Relaxed structures from a DFT study of interstitial C at the coincidence interface of tetragonal MoSi2(110) with Si-terminated 3C-SiC(111)

They can include metastable forms and reference structures, such as a clean host or a free molecule. Learned potentials proposed many of the starting structures, and made any amorphous part.

A periodic cell (C37Mo24Si84), relaxed in r2SCAN with the first 30 atoms held:
145
Lattice="9.0347 0 0 4.4959 7.8367 0 -0.4958 0.0552 24.0466" pbc="T T T"
Si 1.462 2.623 20.817
Si 4.448 2.596 20.824
Si 2.939 5.212 20.77
Si 4.48 7.847 20.835
Si 7.48 7.832 20.814
Si 10.461 7.825 20.773
Si 7.458 2.603 20.939
Si 5.952 5.205 20.933
Si 8.965 5.215 20.911
C 11.989 6.964 21.324
C 2.941 1.724 21.387
C 5.919 1.68 21.503
C 4.384 4.33 21.497
C 7.455 4.339 21.492
C 10.521 4.354 21.494
C 8.992 6.992 21.493
C 9.02 1.738 21.565
C 5.98 6.989 21.563
Si 11.907 6.914 23.203
Si 2.877 1.684 23.277
Si 9.576 2.962 23.502
Mo 2.838 4.301 23.549
Si 7.32 6.858 23.499
Mo 5.127 0.347 23.55
Mo 0.604 0.367 23.583
Si 7.329 1.659 23.645
Si 5.136 2.99 23.623
Si 5.071 5.556 23.643
Mo 7.377 4.29 23.733
Si 9.638 5.598 23.667
Si 2.221 0.935 1.689
Si 2.248 3.552 1.717
Si 4.495 7.485 1.694
Si 9.001 7.491 1.716
Si 6.739 0.912 1.752
Mo 4.484 2.245 1.764
Mo 9.011 2.251 1.794
Si 6.751 3.557 1.812
Si 4.448 4.862 1.754
Si 9.002 4.862 1.809
Mo 6.739 6.169 1.794
Mo 11.264 6.17 1.791
Mo 1.123 0.273 4.015
Mo 5.637 0.274 4.007
Si 3.383 1.583 3.988
Si 7.911 1.585 3.998
Si 5.612 2.873 3.999
Si 10.145 2.88 3.996
Mo 3.368 4.188 4.013
Mo 7.887 4.191 4.04
Si 5.631 5.502 3.995
Si 10.163 5.506 3.998
Si 7.868 6.799 3.997
Si 12.392 6.798 4.002
Si 6.777 0.905 6.223
Mo 4.519 2.212 6.246
Si 9.026 7.44 6.224
Si 2.245 0.905 6.254
Mo 9.045 2.22 6.258
Si 2.263 3.524 6.262
Si 6.785 3.53 6.274
Si 4.494 4.816 6.254
Si 9.021 4.817 6.273
Mo 6.756 6.128 6.259
Mo 11.282 6.131 6.252
Si 4.517 7.441 6.254
Mo 5.673 0.241 8.42
Si 7.963 1.573 8.436
Si 7.875 6.754 8.441
Mo 1.139 0.24 8.53
Si 3.407 1.54 8.492
Si 5.661 2.85 8.51
Mo 3.385 4.138 8.475
Mo 7.917 4.155 8.549
Si 5.649 5.467 8.529
Si 10.174 5.455 8.539
Si 12.42 6.76 8.521
Si 10.163 2.838 8.599
Si 6.903 0.924 10.53
Mo 4.582 2.166 10.641
Si 9.009 7.298 10.554
Si 4.513 4.775 10.69
Mo 6.756 6.116 10.741
Mo 11.325 6.071 10.661
Si 2.322 0.859 10.759
Si 2.35 3.494 10.815
Mo 9.089 2.153 10.898
Si 6.776 3.521 10.858
Si 4.533 7.365 10.876
Si 9.036 4.816 10.987
C 5.74 0.197 11.687
Si 4.437 2.641 13.168
Si 2.88 5.306 13.193
Si 5.994 5.303 13.208
Si 7.383 7.78 13.249
Si -0.097 0.071 13.338
Si 1.391 2.647 13.259
Si 7.458 2.668 13.32
Si 8.963 5.208 13.328
Si 5.901 0.072 13.449
C 2.919 1.737 13.824
C 4.433 4.413 13.803
C 10.478 4.366 13.944
C 8.901 6.96 13.95
C 5.939 1.827 13.977
C 8.948 1.794 13.989
C 7.441 4.392 13.968
C 5.882 7.008 13.966
C 11.932 7.026 13.953
Si 2.932 1.749 15.745
Si 4.442 4.386 15.742
Si 5.949 1.796 15.838
Si 7.441 4.376 15.838
Si 10.463 4.363 15.807
Si 5.916 6.991 15.835
Si 8.917 6.968 15.827
Si 11.954 6.993 15.832
Si 8.956 1.777 15.862
C 1.44 0.899 16.443
C 4.434 0.889 16.413
C 2.947 3.486 16.391
C 4.422 6.109 16.445
C 10.441 6.106 16.432
C 7.452 0.9 16.467
C 5.933 3.526 16.472
C 8.951 3.514 16.48
C 7.421 6.109 16.477
Si 1.45 0.886 18.316
Si 4.447 0.878 18.297
Si 7.466 0.883 18.339
Si 2.946 3.484 18.284
Si 4.437 6.101 18.325
Si 10.45 6.096 18.309
Si 5.949 3.502 18.36
Si 8.948 3.498 18.362
Si 7.438 6.089 18.361
C 1.433 2.626 18.943
C 4.446 2.614 18.944
C 2.928 5.22 18.903
C 7.445 7.834 18.945
C 10.448 7.84 18.909
C 7.452 2.604 19.016
C 5.924 5.238 19.02
C 8.96 5.236 19.002
C 4.452 7.852 18.952

A periodic cell (C37Mo24Si84), relaxed in r2SCAN with the first 30 atoms held:
145
Lattice="9.0347 0 0 4.4959 7.8367 0 -0.4958 0.0552 24.0466" pbc="T T T"
Si 1.462 2.623 20.817
Si 4.448 2.596 20.824
Si 2.939 5.212 20.77
Si 4.48 7.847 20.835
Si 7.48 7.832 20.814
Si 10.461 7.825 20.773
Si 7.458 2.603 20.939
Si 5.952 5.205 20.933
Si 8.965 5.215 20.911
C 11.989 6.964 21.324
C 2.941 1.724 21.387
C 5.919 1.68 21.503
C 4.384 4.33 21.497
C 7.455 4.339 21.492
C 10.521 4.354 21.494
C 8.992 6.992 21.493
C 9.02 1.738 21.565
C 5.98 6.989 21.563
Si 11.907 6.914 23.203
Si 2.877 1.684 23.277
Si 9.576 2.962 23.502
Mo 2.838 4.301 23.549
Si 7.32 6.858 23.499
Mo 5.127 0.347 23.55
Mo 0.604 0.367 23.583
Si 7.329 1.659 23.645
Si 5.136 2.99 23.623
Si 5.071 5.556 23.643
Mo 7.377 4.29 23.733
Si 9.638 5.598 23.667
Si 2.227 0.962 1.691
Si 2.253 3.58 1.726
Si 4.501 7.512 1.703
Si 9.007 7.519 1.725
Si 6.743 0.94 1.761
Mo 4.49 2.274 1.769
Mo 9.017 2.279 1.799
Si 6.756 3.586 1.821
Si 4.455 4.891 1.76
Si 9.007 4.89 1.813
Mo 6.747 6.197 1.799
Mo 11.271 6.2 1.793
Mo 1.134 0.328 4.018
Mo 5.648 0.329 4.021
Si 3.396 1.638 3.995
Si 7.918 1.638 4.012
Si 5.625 2.929 4.009
Si 10.153 2.934 4.011
Mo 3.381 4.243 4.022
Mo 7.9 4.246 4.048
Si 5.647 5.56 4.012
Si 10.172 5.562 4.009
Si 7.883 6.854 4.011
Si 12.401 6.854 4.012
Si 2.269 0.984 6.239
Si 6.788 0.986 6.265
Mo 4.538 2.29 6.257
Mo 9.052 2.296 6.274
Si 2.276 3.606 6.275
Si 6.807 3.612 6.285
Si 4.514 4.899 6.261
Si 9.039 4.905 6.294
Mo 6.783 6.215 6.273
Mo 11.294 6.216 6.261
Si 4.528 7.524 6.262
Si 9.047 7.522 6.272
Mo 1.17 0.339 8.488
Mo 5.697 0.341 8.51
Si 3.413 1.65 8.486
Si 7.955 1.667 8.535
Si 5.677 2.967 8.504
Mo 3.402 4.263 8.482
Si 5.691 5.559 8.526
Si 7.935 6.867 8.547
Si 12.418 6.851 8.503
Si 10.18 2.957 8.564
Mo 7.94 4.275 8.554
Si 10.199 5.577 8.602
Mo 4.536 2.323 10.604
Si 4.681 7.312 10.568
Si 6.737 1.135 10.699
Si 2.307 1.008 10.755
Mo 9.095 2.315 10.778
Si 2.301 3.618 10.778
Si 6.804 3.63 10.83
Si 4.551 4.849 10.754
Mo 6.805 6.243 10.781
Mo 11.388 6.208 10.765
Si 9.106 7.579 10.819
Si 9.112 4.914 10.965
C 8.119 0.339 11.688
Si 4.404 2.551 13.123
Si 1.322 2.543 13.234
Si 2.859 5.217 13.234
Si 5.948 5.26 13.231
Si 7.311 7.712 13.204
Si 7.468 2.631 13.31
Si 8.926 5.153 13.306
Si 10.391 7.721 13.278
Si 4.223 7.864 13.423
C 2.882 1.667 13.799
C 5.94 1.684 13.822
C 4.414 4.319 13.809
C 10.431 4.283 13.926
C 8.858 6.908 13.896
C 5.787 6.973 13.941
C 8.902 1.736 14.049
C 7.404 4.348 13.962
C 11.855 6.895 14.049
Si 2.905 1.698 15.719
Si 4.42 4.325 15.74
Si 5.941 1.705 15.765
Si 7.419 4.331 15.83
Si 10.43 4.307 15.801
Si 5.875 6.95 15.821
Si 8.899 6.926 15.795
Si 8.93 1.73 15.885
Si 11.905 6.918 15.882
C 4.417 0.844 16.381
C 1.422 0.853 16.446
C 2.92 3.436 16.383
C 5.917 3.448 16.427
C 7.426 0.84 16.474
C 8.922 3.472 16.491
C 4.4 6.049 16.454
C 10.392 6.045 16.453
C 7.394 6.072 16.453
Si 1.439 0.857 18.314
Si 4.437 0.851 18.278
Si 7.448 0.852 18.34
Si 2.93 3.455 18.278
Si 5.938 3.46 18.337
Si 4.426 6.068 18.328
Si 7.424 6.064 18.348
Si 10.423 6.061 18.318
Si 8.932 3.473 18.366
C 1.419 2.601 18.944
C 4.433 2.587 18.936
C 2.912 5.194 18.905
C 7.437 7.81 18.942
C 10.431 7.812 18.911
C 7.439 2.576 19.017
C 5.916 5.204 19.008
C 8.939 5.211 19.01
C 4.441 7.824 18.952

A periodic cell (C37Mo24Si84), relaxed in r2SCAN with the first 30 atoms held:
145
Lattice="9.0347 0 0 4.4959 7.8367 0 -0.4958 0.0552 24.0466" pbc="T T T"
Si 1.462 2.623 20.817
Si 4.448 2.596 20.824
Si 2.939 5.212 20.77
Si 4.48 7.847 20.835
Si 7.48 7.832 20.814
Si 10.461 7.825 20.773
Si 7.458 2.603 20.939
Si 5.952 5.205 20.933
Si 8.965 5.215 20.911
C 11.989 6.964 21.324
C 2.941 1.724 21.387
C 5.919 1.68 21.503
C 4.384 4.33 21.497
C 7.455 4.339 21.492
C 10.521 4.354 21.494
C 8.992 6.992 21.493
C 9.02 1.738 21.565
C 5.98 6.989 21.563
Si 11.907 6.914 23.203
Si 2.877 1.684 23.277
Si 9.576 2.962 23.502
Mo 2.838 4.301 23.549
Si 7.32 6.858 23.499
Mo 5.127 0.347 23.55
Mo 0.604 0.367 23.583
Si 7.329 1.659 23.645
Si 5.136 2.99 23.623
Si 5.071 5.556 23.643
Mo 7.377 4.29 23.733
Si 9.638 5.598 23.667
Si 2.214 1.006 1.688
Si 2.241 3.626 1.727
Si 4.49 7.556 1.704
Si 8.993 7.565 1.724
Si 6.73 0.987 1.761
Mo 4.478 2.319 1.77
Mo 9.007 2.322 1.799
Si 6.743 3.632 1.819
Si 4.442 4.937 1.758
Si 8.995 4.935 1.81
Mo 6.737 6.241 1.797
Mo 11.259 6.249 1.79
Mo 1.112 0.415 4.022
Mo 5.626 0.416 4.021
Si 3.37 1.723 4
Si 7.895 1.726 4.012
Si 5.599 3.017 4.005
Si 10.131 3.02 4.006
Mo 3.358 4.33 4.019
Mo 7.877 4.334 4.042
Si 5.622 5.648 4.008
Si 10.151 5.653 4.007
Si 7.859 6.944 4.002
Si 12.38 6.942 4.011
Si 2.23 1.11 6.268
Si 6.753 1.111 6.26
Mo 4.497 2.427 6.256
Mo 9.015 2.43 6.268
Si 2.245 3.735 6.266
Si 6.767 3.738 6.273
Si 4.482 5.033 6.264
Si 9.01 5.035 6.269
Mo 6.751 6.341 6.263
Mo 11.268 6.34 6.266
Si 4.495 7.655 6.269
Si 9.013 7.652 6.266
Mo 1.113 0.523 8.502
Mo 5.637 0.514 8.488
Si 3.378 1.824 8.506
Si 7.918 1.803 8.526
Si 5.641 3.124 8.489
Si 10.148 3.119 8.546
Mo 3.38 4.443 8.514
Mo 7.911 4.428 8.518
Si 5.649 5.764 8.497
Si 7.882 7.043 8.53
Si 10.155 5.745 8.569
Si 12.378 7.052 8.553
Mo 4.534 2.542 10.642
Si 4.372 5.338 10.644
Si 6.755 1.139 10.747
Si 2.267 1.17 10.739
Si 6.917 3.594 10.654
Mo 11.22 6.419 10.743
Mo 6.794 6.473 10.675
Mo 9.069 2.48 10.77
Si 2.263 3.793 10.797
Si 8.993 7.795 10.758
Si 9.034 5.121 10.916
Si 4.502 7.77 11.038
C 5.729 4.587 11.58
Si 4.392 2.438 13.175
Si 1.315 2.456 13.21
Si 7.359 7.607 13.209
Si 10.458 7.646 13.211
Si 7.53 2.47 13.268
Si 2.86 5.108 13.261
Si 8.894 5.096 13.301
Si 5.864 4.977 13.379
Si 4.415 7.673 13.384
C 2.865 1.56 13.806
C 5.958 1.596 13.821
C 10.404 4.203 13.902
C 8.919 6.843 13.898
C 8.947 1.567 14.023
C 4.332 4.169 13.953
C 7.428 4.196 13.958
C 5.899 6.747 13.96
C 11.935 6.821 13.981
Si 2.902 1.617 15.728
Si 5.951 1.634 15.756
Si 4.388 4.227 15.818
Si 7.437 4.236 15.833
Si 10.429 4.235 15.797
Si 5.923 6.83 15.836
Si 8.928 6.863 15.786
Si 11.941 6.854 15.845
Si 8.95 1.624 15.863
C 1.434 0.75 16.442
C 4.426 0.781 16.38
C 2.892 3.349 16.422
C 5.924 3.374 16.441
C 10.424 5.982 16.431
C 7.436 0.768 16.462
C 8.935 3.376 16.479
C 4.414 5.976 16.464
C 7.44 5.981 16.465
Si 1.445 0.803 18.313
Si 4.442 0.811 18.277
Si 7.454 0.808 18.333
Si 2.919 3.406 18.298
Si 5.944 3.416 18.344
Si 4.433 6.027 18.333
Si 10.438 6.023 18.307
Si 8.939 3.421 18.361
Si 7.443 6.014 18.352
C 4.435 2.551 18.939
C 2.918 5.156 18.908
C 7.446 7.767 18.942
C 10.437 7.775 18.907
C 7.444 2.536 19.017
C 1.417 2.551 18.951
C 5.925 5.167 19.009
C 8.956 5.166 19.005
C 4.444 7.786 18.953

A periodic cell (C36Mo24Si84), relaxed in r2SCAN with the first 30 atoms held:
144
Lattice="9.0347 0 0 4.4959 7.8367 0 -0.4958 0.0552 24.0466" pbc="T T T"
Si 1.462 2.623 20.817
Si 4.448 2.596 20.824
Si 2.939 5.212 20.77
Si 4.48 7.847 20.835
Si 7.48 7.832 20.814
Si 10.461 7.825 20.773
Si 7.458 2.603 20.939
Si 5.952 5.205 20.933
Si 8.965 5.215 20.911
C 11.989 6.964 21.324
C 2.941 1.724 21.387
C 5.919 1.68 21.503
C 4.384 4.33 21.497
C 7.455 4.339 21.492
C 10.521 4.354 21.494
C 8.992 6.992 21.493
C 9.02 1.738 21.565
C 5.98 6.989 21.563
Si 11.907 6.914 23.203
Si 2.877 1.684 23.277
Si 9.576 2.962 23.502
Mo 2.838 4.301 23.549
Si 7.32 6.858 23.499
Mo 5.127 0.347 23.55
Mo 0.604 0.367 23.583
Si 7.329 1.659 23.645
Si 5.136 2.99 23.623
Si 5.071 5.556 23.643
Mo 7.377 4.29 23.733
Si 9.638 5.598 23.667
Si 2.206 0.953 1.707
Si 2.234 3.572 1.737
Si 4.482 7.504 1.712
Si 8.988 7.511 1.736
Si 6.724 0.932 1.772
Mo 4.471 2.265 1.782
Mo 8.996 2.269 1.813
Si 6.738 3.578 1.83
Si 4.435 4.882 1.771
Si 8.987 4.881 1.826
Mo 6.726 6.188 1.812
Mo 11.248 6.19 1.81
Mo 1.094 0.309 4.046
Mo 5.61 0.312 4.042
Si 3.356 1.619 4.018
Si 7.881 1.621 4.035
Si 5.586 2.912 4.03
Si 10.114 2.915 4.037
Mo 3.341 4.225 4.045
Si 5.607 5.542 4.033
Si 10.135 5.545 4.031
Si 7.843 6.837 4.033
Si 12.363 6.836 4.038
Mo 7.861 4.229 4.07
Si 2.204 0.955 6.292
Si 6.736 0.96 6.295
Mo 4.478 2.268 6.284
Mo 8.995 2.27 6.311
Si 2.219 3.581 6.306
Si 6.749 3.584 6.314
Si 4.456 4.875 6.3
Si 8.982 4.875 6.325
Mo 6.725 6.185 6.308
Mo 11.241 6.189 6.292
Si 4.472 7.497 6.302
Si 8.99 7.497 6.289
Mo 5.621 0.312 8.515
Si 3.341 1.615 8.511
Si 5.613 2.931 8.538
Mo 3.327 4.228 8.527
Mo 1.08 0.306 8.566
Si 7.891 1.624 8.587
Si 10.101 2.903 8.636
Mo 7.876 4.224 8.61
Si 5.609 5.546 8.575
Si 10.132 5.54 8.611
Si 7.85 6.833 8.566
Si 12.362 6.833 8.586
Mo 4.478 2.293 10.617
Si 2.269 0.947 10.762
Si 6.684 0.955 10.753
Si 4.47 4.88 10.756
Mo 6.718 6.203 10.789
Mo 11.256 6.191 10.755
Si 8.994 7.526 10.755
Mo 9.017 2.223 10.943
Si 2.263 3.573 10.869
Si 6.697 3.58 10.878
Si 4.48 7.444 10.904
Si 8.995 4.915 10.979
Si 4.458 2.575 13.12
Si 2.915 5.24 13.194
Si 6.014 5.264 13.218
Si 7.398 7.746 13.199
Si 10.491 7.784 13.196
Si 1.419 2.624 13.255
Si 7.495 2.654 13.277
Si 8.97 5.172 13.3
Si 4.456 7.851 13.329
C 2.937 1.698 13.806
C 5.986 1.718 13.831
C 4.464 4.346 13.797
C 8.959 6.946 13.848
C 10.49 4.342 13.935
C 11.988 6.967 13.921
C 8.975 1.754 13.951
C 7.462 4.358 13.971
C 5.927 6.966 13.979
Si 2.949 1.721 15.723
Si 4.463 4.347 15.729
Si 5.979 1.731 15.751
Si 8.979 1.748 15.838
Si 7.463 4.347 15.825
Si 10.48 4.339 15.799
Si 5.947 6.961 15.833
Si 8.959 6.955 15.764
Si 11.983 6.961 15.807
C 1.46 0.874 16.433
C 4.46 0.864 16.373
C 7.475 0.868 16.437
C 2.962 3.459 16.381
C 5.956 3.469 16.424
C 4.448 6.075 16.433
C 10.464 6.086 16.409
C 8.971 3.484 16.468
C 7.463 6.088 16.451
Si 1.461 0.871 18.309
Si 4.462 0.863 18.273
Si 7.478 0.866 18.321
Si 2.956 3.468 18.276
Si 5.962 3.473 18.334
Si 4.451 6.082 18.315
Si 7.46 6.076 18.343
Si 10.462 6.083 18.295
Si 8.961 3.48 18.354
C 1.443 2.612 18.941
C 4.456 2.598 18.934
C 2.938 5.207 18.897
C 4.462 7.836 18.945
C 7.459 7.821 18.936
C 10.459 7.827 18.9
C 7.463 2.587 19.006
C 5.941 5.218 18.999
C 8.974 5.222 18.995

A slab (C36Mo24Si84, net moment 8.6 μB), relaxed in r2SCAN with the first 30 atoms held:
144
Lattice="9.0347 0 0 4.4959 7.8367 0 0 0 34.61" pbc="T T F"
Si 11.976 5.209 14.015
Si 10.463 7.821 14.015
Si 9.02 0.008 14.079
Si 4.449 2.593 14.068
Si 10.499 2.619 14.06
Si 7.482 7.828 14.06
Si 7.46 2.6 14.18
Si 5.953 5.201 14.18
Si 8.967 5.21 14.155
C 2.943 1.721 14.632
C 11.991 6.961 14.568
C 5.921 1.676 14.745
C 4.386 4.327 14.745
C 7.457 4.336 14.736
C 10.523 4.35 14.737
C 8.995 6.988 14.737
C 9.022 1.736 14.809
C 5.981 6.987 14.809
Si 11.908 6.913 16.448
Si 2.877 1.683 16.521
Si 9.576 2.962 16.745
Si 7.32 6.857 16.745
Mo 5.128 0.347 16.794
Mo 0.604 0.366 16.828
Mo 2.838 4.3 16.794
Si 7.329 1.659 16.888
Si 5.136 2.991 16.867
Si 5.072 5.556 16.888
Si 9.637 5.598 16.912
Mo 7.377 4.289 16.978
Si 4.47 2.605 6.505
Si 7.476 2.604 6.509
Si 10.484 2.603 6.497
Si 5.964 5.213 6.509
Si 8.971 5.212 6.506
Si 11.987 5.213 6.515
Si 7.46 7.823 6.497
Si 10.472 7.828 6.515
Si 13.486 7.827 6.512
C 2.959 1.73 7.111
C 5.972 1.733 7.138
C 8.983 1.732 7.132
C 4.461 4.343 7.138
C 7.469 4.342 7.14
C 10.478 4.34 7.129
C 5.959 6.954 7.132
C 8.965 6.954 7.128
C 11.98 6.955 7.132
Si 2.959 1.73 9.01
Si 5.973 1.734 9.038
Si 8.982 1.734 9.032
Si 4.462 4.343 9.038
Si 7.467 4.341 9.039
Si 10.474 4.339 9.028
Si 5.959 6.954 9.032
Si 8.961 6.951 9.028
Si 11.979 6.955 9.033
C 4.46 0.86 9.647
C 2.951 3.466 9.647
C 10.469 6.08 9.649
C 1.459 0.862 9.651
C 7.482 0.861 9.663
C 5.968 3.473 9.685
C 8.97 3.472 9.678
C 4.455 6.086 9.663
C 7.46 6.077 9.678
Si 1.461 0.863 11.542
Si 4.463 0.858 11.535
Si 2.951 3.469 11.535
Si 10.466 6.078 11.539
Si 7.483 0.861 11.558
Si 5.97 3.474 11.591
Si 8.961 3.473 11.582
Si 4.456 6.087 11.558
Si 7.458 6.069 11.582
C 11.978 5.209 12.14
C 10.464 7.822 12.14
C 4.457 2.598 12.178
C 7.468 2.582 12.243
C 10.475 2.604 12.176
C 5.942 5.218 12.243
C 8.975 5.215 12.227
C 7.457 7.815 12.176
C 13.499 7.835 12.183
Si 1.709 1.006 18.998
Si 10.773 3.626 19.027
Si 8.492 7.564 19.027
Si 13.022 7.558 19.003
Si 6.227 0.985 19.063
Mo 3.975 2.318 19.076
Mo 8.5 2.322 19.105
Si 6.241 3.631 19.12
Si 3.939 4.936 19.063
Si 8.49 4.934 19.117
Mo 6.229 6.242 19.104
Mo 10.751 6.243 19.103
Mo 0.599 0.363 21.341
Mo 5.113 0.364 21.341
Si 2.86 1.672 21.312
Si 7.383 1.673 21.323
Si 5.087 2.962 21.323
Si 9.618 2.967 21.325
Mo 2.846 4.278 21.341
Si 5.111 5.595 21.323
Si 9.639 5.599 21.319
Si 7.346 6.89 21.325
Si 11.869 6.89 21.328
Mo 7.363 4.28 21.362
Si 1.717 1.01 23.586
Si 6.235 1.011 23.588
Mo 3.978 2.32 23.599
Mo 8.498 2.321 23.599
Si 6.239 3.63 23.596
Si 10.76 3.631 23.59
Si 3.966 4.929 23.588
Si 8.486 4.931 23.596
Mo 6.228 6.24 23.599
Mo 10.748 6.24 23.599
Si 8.49 7.55 23.59
Si 13.01 7.551 23.59
Mo 0.597 0.362 25.843
Mo 5.114 0.362 25.842
Mo 2.845 4.28 25.842
Mo 7.362 4.28 25.842
Si 2.867 1.677 25.873
Si 7.386 1.677 25.874
Si 5.09 2.964 25.874
Si 9.608 2.964 25.874
Si 5.116 5.596 25.874
Si 9.635 5.596 25.876
Si 7.339 6.883 25.874
Si 11.857 6.883 25.874
Mo 3.978 2.321 28.034
Mo 8.496 2.321 28.035
Mo 6.228 6.239 28.035
Mo 10.745 6.239 28.035
Si 1.696 0.999 28.109
Si 6.214 0.999 28.108
Si 6.261 3.643 28.108
Si 10.779 3.643 28.108
Si 3.945 4.917 28.108
Si 8.463 4.917 28.108
Si 8.511 7.562 28.109
Si 13.028 7.561 28.109

A slab (C37Mo24Si84, net moment 2 μB), relaxed in r2SCAN with the first 30 atoms held:
145
Lattice="9.0347 0 0 4.4959 7.8367 0 0 0 34.61" pbc="T T F"
Si 11.976 5.209 14.015
Si 10.463 7.821 14.015
Si 9.02 0.008 14.079
Si 4.449 2.593 14.068
Si 10.499 2.619 14.06
Si 7.482 7.828 14.06
Si 7.46 2.6 14.18
Si 5.953 5.201 14.18
Si 8.967 5.21 14.155
C 2.943 1.721 14.632
C 11.991 6.961 14.568
C 5.921 1.676 14.744
C 4.386 4.327 14.744
C 7.457 4.336 14.736
C 10.523 4.35 14.737
C 8.995 6.988 14.737
C 9.022 1.736 14.808
C 5.981 6.987 14.808
Si 11.908 6.913 16.448
Si 2.877 1.683 16.521
Si 9.576 2.962 16.745
Si 7.32 6.857 16.745
Mo 5.128 0.347 16.794
Mo 0.604 0.366 16.828
Mo 2.838 4.3 16.794
Si 7.329 1.659 16.888
Si 5.136 2.991 16.867
Si 5.072 5.556 16.888
Si 9.637 5.598 16.912
Mo 7.377 4.289 16.978
C 4.463 4.344 5.688
Si 8.991 0.011 6.437
Si 7.495 2.591 6.439
Si 10.467 2.588 6.426
Si 8.972 5.225 6.433
Si 7.474 7.815 6.427
Si 10.46 7.819 6.442
Si 4.466 2.666 6.585
Si 3.008 5.179 6.592
Si 5.91 5.182 6.591
C 2.96 1.743 7.043
C 5.972 1.746 7.065
C 8.983 1.732 7.111
C 7.457 4.334 7.069
C 10.492 4.332 7.056
C 5.947 6.946 7.064
C 11.994 6.946 7.061
C 8.966 6.952 7.1
C 4.46 4.34 7.395
Si 2.958 1.733 8.992
Si 5.973 1.737 9.017
Si 8.983 1.734 9.006
Si 7.464 4.339 9.019
Si 10.479 4.336 9.007
Si 5.956 6.951 9.012
Si 8.962 6.951 9.004
Si 11.984 6.952 9.012
Si 4.461 4.342 9.198
C 1.46 0.86 9.612
C 4.461 0.862 9.613
C 7.48 0.859 9.622
C 8.97 3.473 9.637
C 7.459 6.076 9.643
C 10.472 6.078 9.614
C 2.933 3.454 9.666
C 5.986 3.462 9.702
C 4.455 6.106 9.681
Si 1.461 0.861 11.532
Si 4.463 0.859 11.526
Si 7.481 0.86 11.547
Si 10.467 6.078 11.529
Si 2.938 3.462 11.557
Si 5.981 3.467 11.611
Si 8.961 3.474 11.572
Si 4.455 6.101 11.578
Si 7.457 6.069 11.573
C 11.977 5.21 12.127
C 10.464 7.822 12.117
C 9.001 0.007 12.17
C 4.457 2.596 12.166
C 7.476 2.578 12.229
C 10.467 2.599 12.165
C 5.944 5.218 12.229
C 8.974 5.215 12.202
C 7.457 7.816 12.154
Si 1.71 1.007 18.998
Si 10.773 3.626 19.028
Si 8.491 7.566 19.027
Si 13.022 7.559 19.004
Si 6.228 0.986 19.063
Mo 3.976 2.32 19.074
Mo 8.501 2.323 19.102
Si 6.242 3.633 19.119
Si 3.94 4.937 19.063
Si 8.491 4.935 19.116
Mo 6.23 6.243 19.102
Mo 10.752 6.245 19.101
Mo 0.601 0.366 21.34
Mo 5.115 0.367 21.34
Si 2.862 1.676 21.312
Si 7.386 1.676 21.323
Si 5.089 2.965 21.323
Si 9.62 2.97 21.325
Mo 2.848 4.281 21.34
Si 5.114 5.599 21.323
Si 9.641 5.602 21.319
Si 7.348 6.893 21.325
Si 11.871 6.893 21.328
Mo 7.365 4.284 21.36
Si 1.721 1.015 23.585
Si 6.239 1.016 23.588
Mo 3.982 2.325 23.598
Mo 8.502 2.326 23.599
Si 6.243 3.634 23.596
Si 10.764 3.636 23.59
Si 3.97 4.934 23.588
Si 8.49 4.936 23.595
Mo 6.232 6.245 23.599
Mo 10.751 6.245 23.598
Si 8.494 7.555 23.59
Si 13.014 7.556 23.589
Mo 0.602 0.367 25.842
Mo 5.119 0.367 25.841
Mo 2.85 4.286 25.841
Mo 7.367 4.285 25.842
Si 2.872 1.682 25.873
Si 7.391 1.683 25.874
Si 5.095 2.969 25.874
Si 9.613 2.97 25.874
Si 5.121 5.601 25.874
Si 9.639 5.602 25.875
Si 7.343 6.889 25.874
Si 11.862 6.889 25.873
Mo 3.985 2.326 28.033
Mo 8.502 2.327 28.034
Mo 6.232 6.245 28.034
Mo 10.75 6.245 28.034
Si 1.702 1.005 28.108
Si 6.22 1.005 28.108
Si 6.267 3.649 28.108
Si 10.785 3.649 28.108
Si 3.95 4.923 28.108
Si 8.467 4.923 28.108
Si 8.515 7.567 28.107
Si 13.033 7.567 28.108
